Relaxed structures from a DFT study of the aqueous oxidation of the Ge-Sn bond of GeH3-SnH3 (a cluster model of GeSn) by H2O2; 3 further explicit waters, one-step oxidation

They can include metastable forms and fragments. Learned potentials proposed many of the starting structures.

The reactants' complex (1 Ge, 14 H, 5 O and 1 Sn atoms, singlet), relaxed in B3LYP-D4 in a continuum of water:
21
pbc="F F F"
Ge 2.179 -0.157 0.803
Sn 0.564 -0.851 2.734
O -0.404 -1.051 -2.748
O -0.956 0.161 -3.304
O -1.273 1.555 0.269
O -1.77 -1.116 -0.37
O 0.341 2.037 -1.87
H 3.573 -0.791 1.002
H 2.354 1.375 0.759
H 1.632 -0.62 -0.56
H -0.394 -2.204 2.275
H 1.424 -1.276 4.159
H -0.51 0.432 3.129
H -0.906 -1.149 -1.899
H -0.438 0.873 -2.832
H -0.894 1.591 1.161
H -1.48 0.604 0.122
H -1.409 -1.718 0.303
H -2.709 -1.351 -0.441
H -0.166 1.913 -1.028
H 1.241 1.742 -1.662

The products' complex (1 Ge, 14 H, 5 O and 1 Sn atoms, singlet), relaxed in B3LYP-D4 in a continuum of water:
21
pbc="F F F"
Ge 1.372 2.488 -0.505
Sn 1.2 -0.778 -1.573
O -0.58 -2.497 2.032
O 0.701 0.803 -0.365
O -1.976 0.761 0.001
O -2.262 -1.96 -0.166
O 0.76 -0.038 2.22
H 0.684 3.277 0.619
H 1.01 3.027 -1.9
H 2.897 2.408 -0.313
H 2.461 -0.174 -2.55
H -0.244 -1.115 -2.411
H 1.669 -1.977 -0.459
H -0.108 -1.64 2.127
H -0.996 0.831 -0.153
H -2.207 -0.971 -0.146
H -2.381 1.23 -0.743
H -1.173 -2.358 1.26
H -1.792 -2.208 -0.977
H 0.225 0.596 2.719
H 0.74 0.294 1.285
